Relaxed structures: F-43m GaSb(110) on Cmcm BaPdS2(110)

5 cells of GaSb(110) on 4 of BaPdS2(110), with [001] along [1-10]; the film is strained by +3.8% and +3.4% in the plane and −1.7% along its normal. The learned potential PET-MAD placed the film on the substrate, for up to three pairs of terminations. DFT then relaxed up to 6 Å on each side of the interface, with the rest of the substrate held and the rest of the film rigid, and the same atoms of each slab alone.

The interface (32 Ba, 55 Ga, 32 Pd, 64 S and 55 Sb atoms), relaxed in r2SCAN+rVV10:
238
Lattice="0 6.3187 0 -22.4191 0 0 0 0 60.48" pbc="T T F"
S -18.215 4.353 7.764
S -12.611 4.353 7.764
S -7.006 4.353 7.764
S -1.401 4.353 7.764
Ba -18.213 1.13 7.974
Ba -12.608 1.13 7.974
Ba -7.003 1.13 7.974
Ba -1.399 1.13 7.974
S -21.015 6.271 8.795
S -15.41 6.271 8.795
S -9.805 6.271 8.795
S -4.2 6.271 8.795
Pd -22.408 4.503 9.641
Pd -19.621 4.508 9.645
Pd -16.803 4.503 9.641
Pd -14.016 4.508 9.645
Pd -11.199 4.503 9.641
Pd -8.411 4.508 9.645
Pd -5.594 4.503 9.641
Pd -2.806 4.508 9.645
S -18.213 2.796 10.513
S -12.608 2.796 10.513
S -7.004 2.796 10.513
S -1.399 2.796 10.513
S -21.017 4.587 11.593
S -15.412 4.587 11.593
S -9.807 4.587 11.593
S -4.202 4.587 11.593
Ba -21.015 1.384 11.696
Ba -15.41 1.384 11.696
Ba -9.806 1.384 11.696
Ba -4.201 1.384 11.696
Ba -18.215 4.122 13.401
Ba -12.611 4.122 13.401
Ba -7.006 4.122 13.401
Ba -1.401 4.122 13.401
S -18.215 0.945 13.491
S -12.611 0.945 13.491
S -7.006 0.945 13.491
S -1.401 0.945 13.491
S -21.018 2.681 14.594
S -15.413 2.681 14.594
S -9.808 2.681 14.594
S -4.204 2.681 14.594
Pd -19.617 0.95 15.4
Pd -16.814 0.95 15.4
Pd -14.012 0.95 15.4
Pd -11.21 0.95 15.4
Pd -8.407 0.95 15.4
Pd -5.605 0.95 15.4
Pd -2.802 0.95 15.4
Pd 0 0.95 15.4
S -18.215 5.538 16.207
S -12.611 5.538 16.207
S -7.006 5.538 16.207
S -1.401 5.538 16.207
S -21.018 0.955 17.31
S -15.413 0.955 17.31
S -9.808 0.955 17.31
S -4.204 0.955 17.31
Ba -21.018 4.097 17.4
Ba -15.413 4.097 17.4
Ba -9.808 4.097 17.4
Ba -4.204 4.097 17.4
Ba -18.215 0.487 19.121
Ba -12.611 0.487 19.121
Ba -7.006 0.487 19.121
Ba -1.401 0.487 19.121
S -18.215 3.629 19.211
S -12.611 3.629 19.211
S -7.006 3.629 19.211
S -1.401 3.629 19.211
S -21.018 5.365 20.314
S -15.413 5.365 20.314
S -9.808 5.365 20.314
S -4.204 5.365 20.314
Pd -19.617 3.634 21.12
Pd -16.814 3.634 21.12
Pd -14.012 3.634 21.12
Pd -11.21 3.634 21.12
Pd -8.407 3.634 21.12
Pd -5.605 3.634 21.12
Pd -2.802 3.634 21.12
Pd 0 3.634 21.12
S -18.215 1.904 21.927
S -12.611 1.904 21.927
S -7.006 1.904 21.927
S -1.401 1.904 21.927
S -21.018 3.639 23.03
S -15.413 3.639 23.03
S -9.808 3.639 23.03
S -4.204 3.639 23.03
Ba -21.018 0.463 23.12
Ba -15.413 0.463 23.12
Ba -9.808 0.463 23.12
Ba -4.204 0.463 23.12
Ba -12.578 3.186 24.843
Ba -7.036 3.186 24.843
Ba -18.161 3.194 24.874
Ba -1.453 3.195 24.872
S -12.558 6.315 24.937
S -7.053 6.315 24.937
S -18.042 0.006 25
S -1.57 0.007 24.998
S -21.014 1.718 25.909
S -15.369 1.769 26.03
S -9.806 1.813 26.026
S -4.243 1.769 26.03
Pd -19.578 0.047 26.821
Pd -0.033 0.047 26.818
Pd -13.934 0.056 26.877
Pd -11.195 0.069 26.876
Pd -8.415 0.07 26.877
Pd -5.676 0.054 26.876
Pd -16.746 0.08 26.963
Pd -2.865 0.081 26.961
S -12.547 4.647 27.696
S -7.064 4.647 27.696
S -18.169 4.691 27.771
S -1.443 4.691 27.767
Ba -21.017 3.455 28.413
S -21.017 0.195 28.631
Ba -15.26 3.458 28.573
Ba -4.354 3.454 28.575
Ba -9.805 3.396 28.655
S -15.178 0.243 28.843
S -9.805 0.188 28.776
S -4.43 0.238 28.842
Sb -12.161 2.003 31.009
Sb -7.44 2.003 31.007
Ga -9.8 0.604 31.231
Ga -14.467 0.595 31.269
Ga -5.131 0.596 31.269
Sb -16.732 2.046 31.302
Sb -2.865 2.046 31.299
Sb -21.006 2.013 31.465
Ga -18.829 0.659 31.926
Ga -0.766 0.661 31.923
Ga -12.063 3.448 33.239
Ga -7.537 3.447 33.238
Sb -9.799 5.011 33.191
Sb -14.282 5.054 33.253
Sb -5.318 5.053 33.251
Ga -16.477 3.509 33.472
Ga -3.122 3.509 33.469
Sb -18.749 4.967 33.539
Sb -0.85 4.968 33.537
Ga -21.009 3.532 33.599
Ga -14.231 0.331 35.447
Ga -9.8 0.314 35.403
Ga -5.367 0.331 35.446
Sb -12.024 1.918 35.453
Sb -7.576 1.917 35.453
Ga -18.732 0.405 35.562
Ga -0.868 0.405 35.562
Sb -21.009 1.86 35.612
Sb -16.474 1.882 35.553
Sb -3.125 1.883 35.552
Ga -21.01 3.521 37.627
Ga -16.526 3.521 37.627
Ga -12.042 3.521 37.627
Ga -7.558 3.521 37.627
Ga -3.074 3.521 37.627
Sb -18.767 5.06 37.627
Sb -14.284 5.06 37.627
Sb -9.8 5.06 37.627
Sb -5.316 5.06 37.627
Sb -0.832 5.06 37.627
Ga -18.768 0.361 39.75
Ga -14.284 0.361 39.75
Ga -9.8 0.361 39.75
Ga -5.316 0.361 39.75
Ga -0.832 0.361 39.75
Sb -21.009 1.901 39.75
Sb -16.525 1.901 39.75
Sb -12.042 1.901 39.75
Sb -7.558 1.901 39.75
Sb -3.074 1.901 39.75
Ga -21.01 3.521 41.872
Ga -16.526 3.521 41.872
Ga -12.042 3.521 41.872
Ga -7.558 3.521 41.872
Ga -3.074 3.521 41.872
Sb -18.767 5.06 41.872
Sb -14.284 5.06 41.872
Sb -9.8 5.06 41.872
Sb -5.316 5.06 41.872
Sb -0.832 5.06 41.872
Ga -18.768 0.361 43.995
Ga -14.284 0.361 43.995
Ga -9.8 0.361 43.995
Ga -5.316 0.361 43.995
Ga -0.832 0.361 43.995
Sb -21.009 1.901 43.995
Sb -16.525 1.901 43.995
Sb -12.042 1.901 43.995
Sb -7.558 1.901 43.995
Sb -3.074 1.901 43.995
Ga -21.01 3.521 46.118
Ga -16.526 3.521 46.118
Ga -12.042 3.521 46.118
Ga -7.558 3.521 46.118
Ga -3.074 3.521 46.118
Sb -18.767 5.06 46.118
Sb -14.284 5.06 46.118
Sb -9.8 5.06 46.118
Sb -5.316 5.06 46.118
Sb -0.832 5.06 46.118
Ga -18.765 0.368 48.241
Ga -14.281 0.368 48.241
Ga -9.797 0.368 48.241
Ga -5.313 0.368 48.241
Ga -0.83 0.368 48.241
Sb -21.006 1.918 48.251
Sb -16.523 1.918 48.251
Sb -12.039 1.918 48.251
Sb -7.555 1.918 48.251
Sb -3.071 1.918 48.251
Ga -21.005 3.496 50.435
Ga -16.521 3.496 50.435
Ga -12.037 3.496 50.435
Ga -7.553 3.496 50.435
Ga -3.07 3.496 50.435
Sb -18.763 5.029 50.353
Sb -14.279 5.029 50.353
Sb -9.795 5.029 50.353
Sb -5.311 5.029 50.353
Sb -0.828 5.029 50.353
Ga -18.771 0.808 51.949
Ga -14.287 0.808 51.949
Ga -9.804 0.808 51.949
Ga -5.32 0.808 51.949
Ga -0.836 0.808 51.949
Sb -21.011 2.071 52.695
Sb -16.527 2.071 52.695
Sb -12.043 2.071 52.695
Sb -7.559 2.071 52.695
Sb -3.075 2.071 52.695

The strained slab of F-43m GaSb(110) alone (55 Ga and 55 Sb atoms), relaxed in r2SCAN+rVV10:
110
Lattice="0 6.3187 0 -22.4191 0 0 0 0 35.84" pbc="T T F"
Sb -21.014 2.072 7.098
Sb -16.531 2.073 7.098
Sb -12.046 2.072 7.099
Sb -7.562 2.073 7.098
Sb -3.079 2.072 7.098
Ga -18.775 0.81 7.843
Ga -14.291 0.811 7.845
Ga -9.807 0.811 7.845
Ga -5.323 0.81 7.844
Ga -0.84 0.811 7.845
Ga -21.009 3.498 9.358
Ga -16.525 3.499 9.358
Ga -12.041 3.498 9.359
Ga -7.557 3.498 9.358
Ga -3.073 3.498 9.358
Sb -18.767 5.032 9.441
Sb -14.283 5.031 9.442
Sb -9.799 5.031 9.442
Sb -5.315 5.031 9.441
Sb -0.832 5.031 9.442
Sb -21.01 1.921 11.542
Sb -16.526 1.921 11.542
Sb -12.042 1.921 11.542
Sb -7.558 1.921 11.542
Sb -3.075 1.921 11.542
Ga -18.768 0.372 11.552
Ga -14.284 0.373 11.552
Ga -9.8 0.373 11.552
Ga -5.317 0.372 11.552
Ga -0.833 0.373 11.552
Ga -21.013 3.525 13.674
Ga -16.529 3.525 13.674
Ga -12.046 3.525 13.674
Ga -7.562 3.525 13.674
Ga -3.078 3.525 13.674
Sb -18.771 5.064 13.674
Sb -14.287 5.064 13.674
Sb -9.803 5.064 13.674
Sb -5.319 5.064 13.674
Sb -0.836 5.064 13.674
Ga -18.771 0.365 15.797
Ga -14.287 0.365 15.797
Ga -9.804 0.365 15.797
Ga -5.32 0.365 15.797
Ga -0.836 0.365 15.797
Sb -21.013 1.905 15.797
Sb -16.529 1.905 15.797
Sb -12.045 1.905 15.797
Sb -7.561 1.905 15.797
Sb -3.078 1.905 15.797
Ga -21.013 3.525 17.92
Ga -16.529 3.525 17.92
Ga -12.046 3.525 17.92
Ga -7.562 3.525 17.92
Ga -3.078 3.525 17.92
Sb -18.771 5.064 17.92
Sb -14.287 5.064 17.92
Sb -9.803 5.064 17.92
Sb -5.319 5.064 17.92
Sb -0.836 5.064 17.92
Ga -18.771 0.365 20.043
Ga -14.287 0.365 20.043
Ga -9.804 0.365 20.043
Ga -5.32 0.365 20.043
Ga -0.836 0.365 20.043
Sb -21.013 1.905 20.043
Sb -16.529 1.905 20.043
Sb -12.045 1.905 20.043
Sb -7.561 1.905 20.043
Sb -3.078 1.905 20.043
Ga -21.013 3.525 22.166
Ga -16.529 3.525 22.166
Ga -12.046 3.525 22.166
Ga -7.562 3.525 22.166
Ga -3.078 3.525 22.166
Sb -18.771 5.064 22.166
Sb -14.287 5.064 22.166
Sb -9.803 5.064 22.166
Sb -5.319 5.064 22.166
Sb -0.836 5.064 22.166
Ga -18.768 0.372 24.288
Ga -14.285 0.372 24.288
Ga -9.801 0.372 24.288
Ga -5.317 0.372 24.288
Ga -0.833 0.372 24.288
Sb -21.01 1.922 24.298
Sb -16.526 1.922 24.298
Sb -12.042 1.922 24.298
Sb -7.559 1.922 24.298
Sb -3.075 1.922 24.298
Sb -18.767 5.033 26.4
Sb -14.283 5.033 26.4
Sb -9.799 5.033 26.4
Sb -5.315 5.033 26.4
Sb -0.831 5.033 26.4
Ga -21.009 3.5 26.482
Ga -16.525 3.5 26.482
Ga -12.041 3.5 26.482
Ga -7.557 3.5 26.482
Ga -3.073 3.5 26.482
Ga -18.775 0.812 27.997
Ga -14.291 0.812 27.997
Ga -9.807 0.812 27.997
Ga -5.323 0.812 27.997
Ga -0.84 0.812 27.997
Sb -21.014 2.074 28.742
Sb -16.53 2.074 28.742
Sb -12.046 2.074 28.742
Sb -7.563 2.074 28.742
Sb -3.079 2.074 28.742
